Relaxed point defects in CsNdSe2 (R-3m)

Each is one defect in a periodic cell, named by the atoms that it adds and removes. Nearby atoms may have rearranged, and its site needn't be the most stable one. Unless it was free, the lattice is the bulk crystal's, which may come from another functional.

Se in place of one Nd atom (Cs12Nd11Se25, charge -5), relaxed in r2SCAN+rVV10:
48
Lattice="-8.7005 2.5116 -8.3431 -2.1751 -8.7907 -8.3431 -10.8757 1.2558 8.3431" pbc="T T T"
Nd -10.828 -3.706 -12.533
Se -6.502 -6.254 -10.966
Se -8.665 -2.508 -10.965
Se -10.817 -6.247 -10.919
Se -12.966 -2.511 -10.874
Cs -17.302 -5.054 -8.362
Cs -10.758 -1.13 -8.382
Cs -12.935 -5.06 -8.277
Cs -8.742 -5.047 -8.293
Cs -15.057 -1.161 -8.306
Cs -4.688 -4.968 -8.223
Cs -6.657 -1.581 -8.22
Se -8.442 -7.581 -5.892
Se -19.559 -3.76 -5.857
Se -15.146 -3.762 -5.856
Se -10.784 -3.528 -5.89
Se -4.272 -7.51 -5.781
Se -12.941 0.059 -5.781
Se -8.641 0.05 -5.779
Se -6.559 -3.787 -5.627
Nd -14.773 -6.292 -4.219
Nd -17.401 -2.513 -4.249
Nd -12.977 -2.549 -4.19
Nd -4.295 -2.482 -4.17
Nd -15.22 1.331 -4.191
Nd -10.814 1.29 -4.191
Nd -6.448 1.263 -4.19
Nd -6.591 -6.3 -4.094
Nd -8.753 -2.563 -4.091
Se -12.099 -6.998 -3.708
Se -15.283 -1.298 -2.84
Se -2.196 -1.271 -2.577
Se -10.847 -1.166 -2.525
Se -6.483 -1.187 -2.53
Se -12.958 2.49 -2.529
Se -8.489 -4.903 -2.395
Se -13.388 -4.44 -2.169
Se -17.053 1.917 -2.164
Cs -12.798 -7.396 -0.305
Cs -13.589 -0.299 -0.219
Cs -10.855 -3.669 -0.02
Cs -4.174 0.034 -0.04
Cs -8.676 0.119 0.066
Se -11.469 0.912 1.866
Se -8.655 -2.449 2.482
Se -13.099 -2.542 2.56
Se -15.277 1.226 2.563
Nd -10.663 -0.871 4.124

Se in place of one Nd atom (Cs12Nd11Se25, charge -2, atomic moments summing to 0.6 μB), loosely relaxed in r2SCAN+rVV10:
48
Lattice="-8.7005 2.5116 -8.3431 -2.1751 -8.7907 -8.3431 -10.8757 1.2558 8.3431" pbc="T T T"
Nd -10.849 -3.742 -12.523
Se -10.823 -6.251 -10.891
Se -6.501 -6.258 -10.916
Se -12.975 -2.489 -10.912
Se -8.668 -2.506 -10.917
Cs -17.368 -4.968 -8.383
Cs -8.727 -5.041 -8.255
Cs -4.442 -4.983 -8.294
Cs -12.961 -4.929 -8.338
Cs -6.534 -1.359 -8.294
Cs -15.081 -1.175 -8.32
Cs -10.806 -1.157 -8.338
Se -8.503 -7.607 -5.847
Se -4.291 -7.515 -5.764
Se -15.184 -3.776 -5.794
Se -6.519 -3.766 -5.758
Se -19.538 -3.747 -5.797
Se -10.839 -3.565 -5.847
Se -8.651 0.037 -5.763
Se -12.986 0.036 -5.739
Se -12.17 -7.041 -4.245
Nd -17.368 -2.496 -4.197
Nd -12.962 -2.53 -4.204
Nd -4.343 -2.51 -4.182
Nd -15.195 1.339 -4.205
Nd -10.819 1.286 -4.164
Nd -6.487 1.263 -4.18
Nd -15.135 -6.273 -4.14
Nd -6.594 -6.269 -4.136
Nd -8.724 -2.581 -4.135
Se -15.228 -1.258 -2.641
Se -2.194 -1.269 -2.579
Se -6.466 -1.204 -2.569
Se -10.848 -1.213 -2.524
Se -12.998 2.51 -2.524
Se -13.193 -4.852 -2.386
Se -8.497 -4.909 -2.446
Se -17.322 2.3 -2.385
Cs -13.249 -0.116 -0.143
Cs -12.987 -7.5 -0.026
Cs -10.809 -3.771 -0.04
Cs -8.573 0.028 0.006
Cs -4.227 0.008 0.005
Se -11.203 1.067 2.136
Se -8.685 -2.475 2.549
Se -13.028 -2.509 2.558
Se -15.209 1.272 2.559
Nd -10.825 -1.187 4.201

Se in place of one Nd atom (Cs12Nd11Se25, charge -4, atomic moments summing to 0.6 μB), relaxed in r2SCAN+rVV10:
48
Lattice="-8.7005 2.5116 -8.3431 -2.1751 -8.7907 -8.3431 -10.8757 1.2558 8.3431" pbc="T T T"
Nd -10.832 -3.715 -12.521
Se -6.497 -6.257 -10.941
Se -10.82 -6.25 -10.902
Se -12.965 -2.503 -10.873
Se -8.664 -2.503 -10.941
Cs -17.33 -5.031 -8.37
Cs -10.77 -1.134 -8.361
Cs -12.94 -5.032 -8.267
Cs -8.729 -5.042 -8.264
Cs -15.064 -1.165 -8.303
Cs -4.598 -4.953 -8.247
Cs -6.585 -1.51 -8.245
Se -8.445 -7.592 -5.867
Se -10.797 -3.521 -5.866
Se -4.269 -7.513 -5.775
Se -19.557 -3.759 -5.833
Se -15.167 -3.759 -5.833
Se -8.64 0.055 -5.774
Se -6.538 -3.778 -5.66
Se -12.968 0.046 -5.747
Se -12.107 -6.996 -4.205
Nd -14.909 -6.278 -4.211
Nd -12.976 -2.561 -4.174
Nd -17.397 -2.512 -4.221
Nd -4.306 -2.488 -4.159
Nd -15.23 1.343 -4.175
Nd -10.819 1.287 -4.181
Nd -6.456 1.263 -4.178
Nd -6.584 -6.289 -4.1
Nd -8.735 -2.562 -4.1
Se -15.278 -1.288 -2.756
Se -2.171 -1.256 -2.574
Se -10.845 -1.183 -2.518
Se -6.472 -1.189 -2.529
Se -12.971 2.497 -2.517
Se -8.492 -4.906 -2.408
Se -13.329 -4.611 -2.233
Se -17.18 2.058 -2.232
Cs -12.858 -7.428 -0.223
Cs -13.491 -0.256 -0.21
Cs -10.845 -3.704 -0.026
Cs -4.189 0.026 -0.018
Cs -8.651 0.098 0.078
Se -11.448 0.925 1.941
Se -8.661 -2.47 2.51
Se -13.058 -2.52 2.575
Se -15.235 1.251 2.576
Nd -10.715 -0.986 4.132

Cs in place of one Se atom (Cs13Nd12Se23, charge +3), loosely relaxed in r2SCAN+rVV10:
48
Lattice="-8.7005 2.5116 -8.3431 -2.1751 -8.7907 -8.3431 -10.8757 1.2558 8.3431" pbc="T T T"
Se -12.94 -5.07 -14.023
Nd -10.854 -3.333 -12.885
Se -6.669 -6.334 -10.9
Se -12.912 -2.582 -10.923
Se -8.847 -2.586 -10.913
Cs -10.92 -6.196 -10.816
Cs -17.382 -4.986 -8.365
Cs -21.74 -5.015 -8.328
Cs -4.394 -5.034 -8.342
Cs -6.574 -1.271 -8.342
Cs -10.844 -1.239 -8.33
Cs -13.237 -4.892 -8.131
Cs -8.534 -4.919 -8.125
Se -13.295 -0.135 -5.913
Se -8.673 -7.542 -5.756
Se -10.88 -3.728 -5.754
Se -19.659 -3.803 -5.698
Se -15.297 -3.774 -5.695
Se -6.47 -3.721 -5.708
Se -8.696 0.128 -5.667
Nd -11.247 1.046 -4.526
Nd -6.176 1.085 -4.495
Nd -6.482 -6.277 -4.156
Nd -10.831 -6.244 -4.153
Nd -15.152 -6.275 -4.095
Nd -13.113 -2.564 -4.11
Nd -17.456 -2.523 -4.102
Nd -8.691 -2.467 -4.148
Nd -4.34 -2.491 -4.081
Nd -15.313 1.243 -4.119
Se -8.665 -4.999 -2.58
Se -10.855 -1.118 -2.615
Se -6.528 -1.104 -2.569
Se -12.92 2.484 -2.62
Se -13.028 -5.013 -2.513
Se -15.264 -1.264 -2.523
Se -2.163 -1.241 -2.512
Se -17.386 2.542 -2.516
Cs -6.606 -3.808 -0.064
Cs -12.982 0.077 -0.123
Cs -10.836 -3.743 -0.026
Cs -4.326 0.034 0.018
Cs -8.695 -0.177 0.19
Se -13.036 -2.226 2.429
Se -15.017 1.161 2.452
Se -8.748 -2.545 2.631
Se -10.848 1.293 2.59
Nd -10.838 -1.166 4.238

Cs in place of one Nd atom (Cs13Nd11Se24, charge -2), loosely relaxed in r2SCAN+rVV10:
48
Lattice="-8.7005 2.5116 -8.3431 -2.1751 -8.7907 -8.3431 -10.8757 1.2558 8.3431" pbc="T T T"
Nd -10.868 -3.782 -12.517
Se -10.875 -6.285 -10.877
Se -6.577 -6.265 -10.921
Se -8.713 -2.566 -10.922
Se -12.973 -2.504 -10.893
Cs -17.43 -5.03 -8.402
Cs -10.817 -1.105 -8.392
Cs -13.02 -5.02 -8.29
Cs -8.74 -5.048 -8.285
Cs -4.511 -4.998 -8.299
Cs -6.581 -1.408 -8.299
Cs -15.05 -1.157 -8.292
Se -8.377 -7.691 -5.909
Se -10.847 -3.415 -5.908
Se -4.298 -7.551 -5.771
Se -19.572 -3.768 -5.814
Se -15.241 -3.754 -5.835
Se -8.685 0.051 -5.769
Se -6.542 -3.78 -5.738
Se -13.015 0.022 -5.731
Nd -15.226 -6.263 -4.212
Cs -10.877 -6.284 -4.176
Nd -17.409 -2.519 -4.197
Nd -13.047 -2.522 -4.177
Nd -4.358 -2.515 -4.176
Nd -15.236 1.259 -4.177
Nd -10.863 1.261 -4.153
Nd -6.528 1.265 -4.175
Nd -6.518 -6.287 -4.137
Nd -8.701 -2.505 -4.138
Se -15.258 -1.279 -2.612
Se -2.16 -1.252 -2.629
Se -10.876 -1.241 -2.522
Se -6.482 -1.195 -2.548
Se -13.038 2.498 -2.524
Se -13.363 -4.866 -2.434
Se -8.393 -4.848 -2.402
Se -17.416 2.163 -2.428
Cs -13.002 -7.512 -0.066
Cs -10.888 -3.792 -0.055
Cs -13.22 -0.098 -0.059
Cs -4.188 -0.03 -0.051
Cs -8.68 0.02 0.054
Se -11.188 1.074 2.395
Se -8.697 -2.539 2.502
Se -15.292 1.246 2.547
Se -13.091 -2.568 2.553
Nd -10.852 -1.265 4.131

Cs in place of one Nd atom (Cs13Nd11Se24, charge -1, atomic moments summing to 0.6 μB), relaxed in r2SCAN+rVV10:
48
Lattice="-8.7005 2.5116 -8.3431 -2.1751 -8.7907 -8.3431 -10.8757 1.2558 8.3431" pbc="T T T"
Nd -10.863 -3.785 -12.518
Se -10.873 -6.28 -10.879
Se -6.563 -6.265 -10.917
Se -8.705 -2.555 -10.918
Se -12.978 -2.502 -10.895
Cs -17.417 -5.029 -8.385
Cs -10.819 -1.126 -8.408
Cs -13.031 -5.022 -8.307
Cs -8.733 -5.044 -8.309
Cs -4.491 -5.006 -8.285
Cs -6.578 -1.389 -8.285
Cs -15.072 -1.169 -8.293
Se -8.393 -7.693 -5.891
Se -10.857 -3.427 -5.89
Se -4.306 -7.553 -5.773
Se -19.576 -3.769 -5.817
Se -15.232 -3.754 -5.819
Se -13.005 0.023 -5.756
Se -8.691 0.042 -5.772
Se -6.542 -3.779 -5.728
Nd -15.261 -6.278 -4.223
Cs -10.873 -6.28 -4.176
Nd -17.421 -2.526 -4.205
Nd -13.058 -2.493 -4.174
Nd -4.345 -2.512 -4.174
Nd -15.211 1.237 -4.175
Nd -6.531 1.273 -4.174
Nd -6.488 -6.288 -4.127
Nd -8.688 -2.479 -4.126
Nd -10.856 1.264 -4.143
Se -15.268 -1.282 -2.597
Se -6.477 -1.201 -2.553
Se -2.154 -1.246 -2.613
Se -13.355 -4.868 -2.463
Se -10.882 -1.242 -2.526
Se -17.417 2.167 -2.462
Se -13.039 2.495 -2.527
Se -8.405 -4.856 -2.423
Cs -13.2 -0.089 -0.057
Cs -4.205 -0.02 -0.064
Cs -13.015 -7.518 -0.043
Cs -10.886 -3.783 -0.041
Cs -8.688 0.014 0.037
Se -11.164 1.088 2.413
Se -13.094 -2.57 2.542
Se -8.691 -2.528 2.523
Se -15.297 1.243 2.544
Nd -10.89 -1.29 4.12

Nd in place of one Se atom (Cs12Nd13Se23, charge +1, atomic moments summing to 1.7 μB), relaxed in r2SCAN+rVV10:
48
Lattice="-8.7005 2.5116 -8.3431 -2.1751 -8.7907 -8.3431 -10.8757 1.2558 8.3431" pbc="T T T"
Se -12.86 -5.137 -13.945
Nd -10.635 -3.447 -12.9
Se -12.926 -2.589 -10.998
Se -6.583 -6.289 -10.873
Se -8.708 -2.503 -10.941
Nd -12.206 -5.513 -10.843
Cs -17.325 -5.072 -8.373
Cs -10.849 -1.357 -8.395
Cs -4.351 -5.091 -8.334
Cs -8.682 -5.004 -8.31
Cs -13.259 -4.859 -7.906
Se -13.238 -0.195 -5.93
Se -8.664 -7.563 -5.793
Se -19.454 -3.793 -5.833
Se -6.471 -3.792 -5.783
Se -8.602 -0.108 -5.843
Se -15.277 -3.776 -5.651
Se -10.859 -3.774 -5.738
Nd -11.008 0.882 -4.559
Nd -10.827 -6.289 -4.167
Nd -6.503 -6.298 -4.225
Nd -8.642 -2.567 -4.177
Nd -4.331 -2.499 -4.168
Nd -15.2 1.226 -4.197
Nd -6.48 1.229 -4.218
Nd -15.25 -6.309 -4.085
Nd -13.063 -2.592 -4.094
Nd -17.38 -2.497 -4.116
Se -12.915 2.457 -2.669
Se -8.633 -5.082 -2.584
Se -10.823 -1.253 -2.605
Se -6.511 -1.243 -2.565
Se -17.336 2.497 -2.561
Se -13.023 -5.073 -2.519
Se -15.182 -1.258 -2.528
Se -2.154 -1.288 -2.53
Cs -6.592 -3.832 -0.065
Cs -10.79 -3.743 -0.055
Cs -12.986 0.127 -0.067
Cs -17.327 -0.048 -0.013
Cs -8.681 -0.018 0.017
Cs -4.304 0.001 0.003
Cs -19.509 3.709 0
Se -13.027 -2.245 2.403
Se -8.694 -2.52 2.585
Se -15.211 1.273 2.57
Se -10.87 1.292 2.611
Nd -10.811 -1.185 4.18

Nd in place of one Se atom (Cs12Nd13Se23, charge +3, atomic moments summing to 0.9 μB), loosely relaxed in r2SCAN+rVV10:
48
Lattice="-8.7005 2.5116 -8.3431 -2.1751 -8.7907 -8.3431 -10.8757 1.2558 8.3431" pbc="T T T"
Nd -10.889 -3.505 -13.312
Se -12.814 -2.711 -10.981
Se -8.926 -2.692 -10.968
Se -6.676 -6.298 -10.876
Nd -10.852 -4.666 -10.333
Cs -17.399 -5.058 -8.377
Cs -15.216 -1.306 -8.343
Cs -6.56 -1.323 -8.335
Cs -10.864 -1.152 -8.258
Cs -13.401 -5.071 -8.029
Cs -8.351 -5.093 -7.984
Se -4.38 -7.615 -5.863
Se -19.555 -3.84 -5.838
Se -10.873 -3.809 -5.824
Se -13.104 -0.06 -5.782
Se -8.693 -7.597 -5.726
Se -15.293 -3.789 -5.687
Se -6.417 -3.787 -5.674
Se -8.688 -0.011 -5.744
Nd -10.984 1.135 -4.312
Nd -6.443 1.152 -4.281
Nd -6.523 -6.356 -4.164
Nd -17.423 -2.555 -4.161
Nd -8.683 -2.54 -4.153
Nd -15.227 -6.285 -4.067
Nd -10.858 -6.29 -4.132
Nd -13.055 -2.561 -4.13
Nd -4.321 -2.455 -4.142
Nd -15.262 1.203 -4.133
Se -8.644 -5.059 -2.571
Se -15.265 -1.297 -2.559
Se -10.856 -1.236 -2.592
Se -6.521 -1.249 -2.56
Se -12.92 2.497 -2.579
Se -13.035 -5.038 -2.521
Se -2.165 -1.29 -2.531
Se -17.399 2.466 -2.548
Cs -15.257 -3.758 -0.075
Cs -10.782 -3.739 -0.079
Cs -13.059 0.105 -0.108
Cs -4.391 -0.052 -0.01
Cs -19.554 3.689 -0.046
Cs -8.722 -0.041 0.055
Se -13.041 -2.18 2.369
Se -8.734 -2.546 2.607
Se -15.194 1.246 2.567
Se -10.894 1.263 2.628
Nd -10.862 -1.191 4.171

Nd in place of one Se atom (Cs12Nd13Se23, charge +5), loosely relaxed in r2SCAN+rVV10:
48
Lattice="-8.7005 2.5116 -8.3431 -2.1751 -8.7907 -8.3431 -10.8757 1.2558 8.3431" pbc="T T T"
Se -12.757 -5.103 -13.928
Nd -10.967 -5.244 -11.615
Se -12.674 -2.807 -11.082
Se -9.095 -2.856 -11.018
Se -6.678 -6.337 -10.825
Cs -4.406 -5.016 -8.371
Cs -17.396 -5.033 -8.314
Cs -15.301 -1.359 -8.338
Cs -10.837 -1.291 -8.287
Cs -6.603 -1.317 -8.297
Cs -8.657 2.43 -8.324
Cs -13.186 -4.952 -8.089
Cs -8.584 -5.007 -8.084
Se -13.281 -0.185 -5.879
Se -8.66 -7.583 -5.723
Se -15.332 -3.834 -5.664
Se -10.871 -3.76 -5.704
Se -6.425 -3.756 -5.682
Se -19.846 -3.905 -5.508
Se -8.676 0.153 -5.53
Nd -2.097 -5.427 -5.043
Nd -11.239 0.926 -4.435
Nd -6.179 0.973 -4.304
Nd -6.524 -6.29 -4.182
Nd -10.818 -6.26 -4.108
Nd -17.435 -2.567 -4.074
Nd -13.124 -2.623 -4.089
Nd -8.691 -2.523 -4.104
Nd -15.319 1.202 -4.143
Nd -15.166 -6.3 -4.031
Nd -4.354 -2.478 -4.026
Se -12.817 2.54 -2.656
Se -10.902 -1.229 -2.573
Se -13.025 -5.058 -2.463
Se -8.608 -5.049 -2.546
Se -15.308 -1.285 -2.52
Se -2.161 -1.303 -2.463
Se -6.498 -1.245 -2.47
Se -17.347 2.499 -2.482
Cs -13.049 0.268 -0.241
Cs -10.791 -3.744 -0.073
Cs -8.739 -0.111 0.15
Cs -4.288 0.001 0.075
Se -13.022 -1.791 2.253
Se -15.058 1.13 2.532
Se -8.829 -2.588 2.675
Se -10.847 1.306 2.653
Nd -10.807 -1.071 4.27

Nd in place of one Se atom (Cs12Nd13Se23, charge -1, atomic moments summing to 1 μB), loosely relaxed in r2SCAN+rVV10:
48
Lattice="-8.7005 2.5116 -8.3431 -2.1751 -8.7907 -8.3431 -10.8757 1.2558 8.3431" pbc="T T T"
Se -12.874 -5.129 -13.93
Nd -10.651 -3.466 -12.76
Se -12.941 -2.547 -10.972
Se -6.57 -6.282 -10.855
Nd -12.212 -5.491 -10.911
Se -8.642 -2.418 -10.889
Cs -10.85 -1.35 -8.378
Cs -17.334 -5.058 -8.349
Cs -4.329 -5.074 -8.319
Cs -8.676 -4.966 -8.326
Cs -8.641 2.468 -8.302
Cs -13.241 -4.851 -7.918
Se -19.45 -3.742 -5.855
Se -13.164 -0.185 -5.915
Se -8.637 -0.121 -5.868
Se -8.681 -7.539 -5.813
Se -6.486 -3.778 -5.794
Se -15.289 -3.771 -5.669
Se -10.851 -3.794 -5.742
Nd -10.979 0.913 -4.42
Nd -6.527 -6.27 -4.19
Nd -8.647 -2.531 -4.171
Nd -4.326 -2.489 -4.171
Nd -15.177 1.252 -4.188
Nd -6.606 1.323 -4.157
Nd -15.262 -6.299 -4.085
Nd -10.838 -6.303 -4.147
Nd -13.063 -2.591 -4.098
Nd -17.388 -2.482 -4.115
Se -8.646 -5.057 -2.556
Se -10.85 -1.33 -2.554
Se -12.935 2.481 -2.64
Se -13.016 -5.069 -2.492
Se -2.147 -1.262 -2.509
Se -15.176 -1.243 -2.508
Se -6.488 -1.226 -2.543
Se -17.324 2.505 -2.522
Cs -12.957 0.134 -0.054
Cs -10.803 -3.755 -0.016
Cs -6.586 -3.812 -0.038
Cs -17.312 -0.011 0.01
Cs -8.697 -0.023 0.001
Cs -4.299 0.001 0.026
Se -12.974 -2.303 2.409
Se -8.677 -2.507 2.574
Se -15.255 1.308 2.599
Se -10.875 1.313 2.605
Nd -10.803 -1.176 4.181

Nd in place of one Se atom (Cs12Nd13Se23, charge -3, atomic moments summing to 1 μB), relaxed in r2SCAN+rVV10:
48
Lattice="-8.7005 2.5116 -8.3431 -2.1751 -8.7907 -8.3431 -10.8757 1.2558 8.3431" pbc="T T T"
Nd -10.878 -3.849 -12.569
Se -6.499 -6.268 -10.89
Se -13.067 -2.497 -10.928
Se -8.678 -2.491 -10.894
Nd -11.014 -6.279 -10.308
Cs -17.397 -5.044 -8.38
Cs -10.898 -1.314 -8.395
Cs -8.504 -4.908 -8.26
Cs -13.257 -4.869 -8.21
Se -4.417 -7.498 -5.938
Se -19.52 -3.747 -5.871
Se -8.691 -0.078 -5.924
Se -13.108 -0.036 -5.881
Se -8.708 -7.539 -5.814
Se -15.266 -3.761 -5.769
Se -10.881 -3.775 -5.812
Se -6.491 -3.753 -5.797
Nd -10.851 1.264 -4.328
Nd -15.256 -6.28 -4.176
Nd -10.874 -6.283 -4.196
Nd -6.482 -6.288 -4.198
Nd -17.427 -2.524 -4.152
Nd -13.025 -2.479 -4.184
Nd -8.684 -2.48 -4.196
Nd -4.335 -2.511 -4.191
Nd -15.182 1.261 -4.186
Nd -6.602 1.292 -4.202
Se -13.037 -5.02 -2.577
Se -8.691 -5.023 -2.576
Se -6.509 -1.288 -2.588
Se -2.171 -1.257 -2.552
Se -15.195 -1.236 -2.565
Se -10.854 -1.249 -2.576
Se -17.387 2.518 -2.575
Se -13.016 2.525 -2.575
Cs -4.415 0.007 -0.052
Cs -10.886 -3.761 -0.036
Cs -6.56 -3.787 -0.04
Cs -15.19 -3.723 -0.026
Cs -17.344 0.007 -0.025
Cs -12.99 0.033 -0.047
Cs -8.666 -0.229 0.086
Se -13.041 -2.492 2.512
Se -15.21 1.252 2.521
Se -10.87 1.26 2.53
Se -8.708 -2.543 2.563
Nd -10.885 -1.283 4.162
Cs -10.874 1.253 8.321

Nd in place of one Se atom (Cs12Nd13Se23, charge +2, atomic moments summing to 0.8 μB), loosely relaxed in r2SCAN+rVV10:
48
Lattice="-8.7005 2.5116 -8.3431 -2.1751 -8.7907 -8.3431 -10.8757 1.2558 8.3431" pbc="T T T"
Se -12.817 -5.155 -13.907
Nd -10.625 -3.393 -12.887
Nd -12.188 -5.53 -10.98
Se -12.935 -2.636 -10.993
Se -6.554 -6.303 -10.869
Se -8.703 -2.491 -10.926
Cs -17.342 -5.054 -8.367
Cs -10.848 -1.341 -8.393
Cs -4.328 -5.075 -8.334
Cs -8.671 -4.986 -8.32
Cs -13.232 -4.873 -7.911
Se -13.259 -0.197 -5.937
Se -8.677 -7.558 -5.812
Se -19.495 -3.803 -5.803
Se -6.48 -3.784 -5.795
Se -8.618 -0.066 -5.81
Se -15.28 -3.794 -5.668
Se -10.858 -3.778 -5.739
Nd -11.062 0.851 -4.566
Nd -10.837 -6.294 -4.155
Nd -6.559 -6.266 -4.242
Nd -8.645 -2.539 -4.173
Nd -4.324 -2.505 -4.163
Nd -15.226 1.226 -4.194
Nd -6.434 1.207 -4.216
Nd -15.221 -6.317 -4.079
Nd -13.082 -2.605 -4.088
Nd -17.39 -2.509 -4.112
Se -12.889 2.488 -2.667
Se -8.645 -5.066 -2.592
Se -10.843 -1.259 -2.6
Se -6.489 -1.252 -2.558
Se -13.014 -5.075 -2.512
Se -15.194 -1.254 -2.531
Se -2.153 -1.296 -2.53
Se -17.33 2.505 -2.549
Cs -6.596 -3.854 -0.075
Cs -12.986 0.131 -0.078
Cs -10.797 -3.763 -0.044
Cs -8.685 -0.063 0.013
Cs -17.34 -0.025 -0.011
Cs -4.297 -0.007 0.005
Cs -19.521 3.718 0.017
Se -13.01 -2.231 2.407
Se -8.695 -2.524 2.584
Se -15.192 1.261 2.581
Se -10.852 1.295 2.59
Nd -10.793 -1.168 4.194

Nd in place of one Se atom (Cs12Nd13Se23, charge +4, atomic moments summing to 0.5 μB), relaxed in r2SCAN+rVV10:
48
Lattice="-8.7005 2.5116 -8.3431 -2.1751 -8.7907 -8.3431 -10.8757 1.2558 8.3431" pbc="T T T"
Se -12.763 -5.157 -13.871
Nd -10.881 -5.088 -11.376
Se -12.697 -2.737 -11.072
Se -9.044 -2.739 -11.044
Se -6.684 -6.318 -10.83
Cs -4.41 -5.018 -8.391
Cs -17.44 -5.023 -8.307
Cs -15.245 -1.352 -8.327
Cs -10.84 -1.271 -8.287
Cs -6.597 -1.324 -8.314
Cs -8.673 2.406 -8.305
Cs -13.188 -4.977 -8.132
Cs -8.607 -5.011 -8.105
Se -13.206 -0.146 -5.833
Se -8.666 -7.568 -5.73
Se -15.319 -3.818 -5.687
Se -10.878 -3.78 -5.716
Se -6.424 -3.793 -5.698
Se -8.687 0.036 -5.602
Se -19.818 -3.931 -5.497
Nd -2.118 -5.536 -5.121
Nd -11.16 0.947 -4.337
Nd -6.503 -6.318 -4.165
Nd -6.273 0.967 -4.249
Nd -15.188 -6.288 -4.054
Nd -10.83 -6.276 -4.104
Nd -17.436 -2.555 -4.102
Nd -13.112 -2.621 -4.097
Nd -8.684 -2.559 -4.11
Nd -4.321 -2.475 -4.088
Nd -15.303 1.216 -4.146
Se -12.924 2.516 -2.64
Se -13.037 -5.063 -2.46
Se -8.605 -5.071 -2.537
Se -15.301 -1.29 -2.532
Se -10.897 -1.289 -2.547
Se -6.486 -1.303 -2.476
Se -2.163 -1.281 -2.483
Se -17.37 2.486 -2.498
Cs -13.059 0.272 -0.21
Cs -10.785 -3.767 -0.076
Cs -8.734 -0.042 0.083
Cs -4.287 -0.001 0.08
Se -13.021 -1.797 2.265
Se -15.13 1.215 2.543
Se -8.795 -2.574 2.64
Se -10.852 1.332 2.644
Nd -10.83 -1.099 4.223

Nd in place of one Se atom (Cs12Nd13Se23, charge -2, atomic moments summing to 1.4 μB), relaxed in r2SCAN+rVV10:
48
Lattice="-8.7005 2.5116 -8.3431 -2.1751 -8.7907 -8.3431 -10.8757 1.2558 8.3431" pbc="T T T"
Nd -10.881 -3.839 -12.558
Se -6.508 -6.272 -10.901
Se -13.073 -2.494 -10.924
Se -8.69 -2.496 -10.909
Nd -11.12 -6.34 -10.318
Cs -17.375 -5.042 -8.38
Cs -10.888 -1.322 -8.405
Cs -8.517 -4.914 -8.287
Cs -13.272 -4.848 -8.185
Se -4.408 -7.492 -5.933
Se -19.522 -3.748 -5.857
Se -13.119 -0.051 -5.901
Se -8.681 -0.08 -5.925
Se -8.702 -7.539 -5.814
Se -10.879 -3.774 -5.811
Se -6.495 -3.757 -5.781
Se -15.258 -3.75 -5.739
Nd -10.871 1.254 -4.425
Nd -15.258 -6.282 -4.169
Nd -10.869 -6.28 -4.196
Nd -6.48 -6.286 -4.198
Nd -13.024 -2.485 -4.17
Nd -8.683 -2.478 -4.198
Nd -4.33 -2.505 -4.189
Nd -15.181 1.262 -4.173
Nd -6.602 1.288 -4.186
Nd -17.426 -2.523 -4.141
Se -13.036 -5.015 -2.569
Se -8.689 -5.022 -2.596
Se -6.513 -1.294 -2.583
Se -2.164 -1.253 -2.557
Se -15.19 -1.233 -2.551
Se -10.838 -1.182 -2.603
Se -17.382 2.517 -2.57
Se -12.958 2.51 -2.597
Cs -4.411 0.018 -0.064
Cs -6.57 -3.795 -0.049
Cs -15.201 -3.729 -0.028
Cs -10.868 -3.743 -0.038
Cs -17.353 -0.001 -0.025
Cs -12.988 0.038 -0.033
Cs -8.657 -0.25 0.117
Se -13.034 -2.5 2.512
Se -15.215 1.259 2.523
Se -10.868 1.263 2.546
Se -8.693 -2.542 2.594
Nd -10.886 -1.278 4.167
Cs -10.866 1.254 8.315

Nd in place of one Cs atom (Cs11Nd13Se24, charge +2), relaxed in r2SCAN+rVV10:
48
Lattice="-8.7005 2.5116 -8.3431 -2.1751 -8.7907 -8.3431 -10.8757 1.2558 8.3431" pbc="T T T"
Nd -10.888 -6.283 -16.613
Nd -10.867 -3.773 -12.657
Se -10.878 -6.283 -11.059
Se -6.628 -6.244 -10.977
Se -13.048 -2.604 -11.002
Se -8.719 -2.62 -10.976
Cs -8.766 -5.063 -8.359
Cs -10.985 -1.469 -8.354
Cs -13.014 -5.091 -8.347
Cs -17.164 -5.049 -8.345
Cs -15.226 -1.258 -8.34
Se -4.175 -7.643 -6.204
Se -19.732 -3.86 -6.198
Se -8.706 0.202 -6.202
Se -6.516 -3.764 -5.765
Se -13.119 -0.041 -5.751
Se -8.79 -7.543 -5.694
Se -15.155 -3.82 -5.692
Se -10.93 -3.844 -5.688
Nd -10.852 1.274 -4.328
Nd -6.524 1.266 -4.315
Nd -6.569 -6.278 -4.218
Nd -17.361 -2.49 -4.218
Nd -8.718 -2.548 -4.22
Nd -13.038 -2.494 -4.121
Nd -4.393 -2.538 -4.135
Nd -15.204 1.262 -4.121
Nd -15.219 -6.289 -4.018
Nd -10.913 -6.303 -4.019
Se -10.818 -1.179 -2.668
Se -6.601 -1.205 -2.661
Se -12.958 2.524 -2.659
Se -8.635 -4.987 -2.591
Se -15.239 -1.263 -2.585
Se -13.04 -5.199 -2.177
Se -17.547 2.605 -2.177
Se -2.001 -1.158 -2.139
Cs -15.31 -3.625 -0.007
Cs -10.782 -3.558 0.004
Cs -17.317 -0.148 -0.01
Cs -12.99 0.036 0.008
Cs -4.592 0.015 -0.002
Cs -8.739 0.066 -0.001
Se -13.036 -2.409 2.631
Se -8.705 -2.427 2.65
Se -15.127 1.218 2.634
Se -10.879 1.253 2.713
Nd -10.88 -1.249 4.321
